Relaxed crystal structures

MgNb2O4 (Pm), relaxed in r2SCAN:
{"group": "Pm", "cell": {"a": 5.023, "b": 2.919, "c": 5.629, "beta": 108.48}, "sites": [["Nb", "1a", 0, 0, 0], ["Nb", "1b", 0.481, 0.5, -0.0341], ["O", "1a", 0.4245, 0, 0.2189], ["O", "1b", 0.8944, 0.5, 0.2396], ["O", "1a", 0.2174, 0, 0.7384], ["O", "1b", 0.7544, 0.5, 0.7344], ["Mg", "1a", 0.8144, 0, 0.4762]]}

Be2Nb2O5 (R3m), relaxed in r2SCAN:
{"group": "R3m", "cell": {"a": 2.866, "c": 38.752}, "sites": [["Nb", "3a", 0, 0, 0.6667], ["Nb", "3a", 0, 0, 0.4694], ["O", "3a", 0, 0, 0.0359], ["O", "3a", 0, 0, 0.9694], ["O", "3a", 0, 0, 0.7594], ["O", "3a", 0, 0, 0.8334], ["O", "3a", 0, 0, 0.5695], ["Be", "3a", 0, 0, 0.0744], ["Be", "3a", 0, 0, 0.904]]}

BeNb2O4 (Pm), relaxed in r2SCAN:
{"group": "Pm", "cell": {"a": 5.052, "b": 2.894, "c": 5.316, "beta": 107.64}, "sites": [["Nb", "1a", 0, 0, 0], ["Nb", "1b", 0.5125, 0.5, 0.03], ["O", "1a", 0.4147, 0, 0.2798], ["O", "1b", 0.922, 0.5, 0.2461], ["O", "1a", 0.284, 0, 0.7619], ["O", "1b", 0.7066, 0.5, 0.7254], ["Be", "1a", 0.4996, 0, 0.5858]]}

Al3NbO6 (R3m), relaxed in r2SCAN:
{"group": "R3m", "cell": {"a": 3.016, "c": 36.589}, "sites": [["Nb", "3a", 0, 0, 0.3333], ["Al", "3a", 0, 0, 0.0877], ["Al", "3a", 0, 0, 0.4996], ["Al", "3a", 0, 0, 0.9119], ["O", "3a", 0, 0, 0.0348], ["O", "3a", 0, 0, 0.9653], ["O", "3a", 0, 0, 0.4212], ["O", "3a", 0, 0, 0.1408], ["O", "3a", 0, 0, 0.859], ["O", "3a", 0, 0, 0.2456]]}
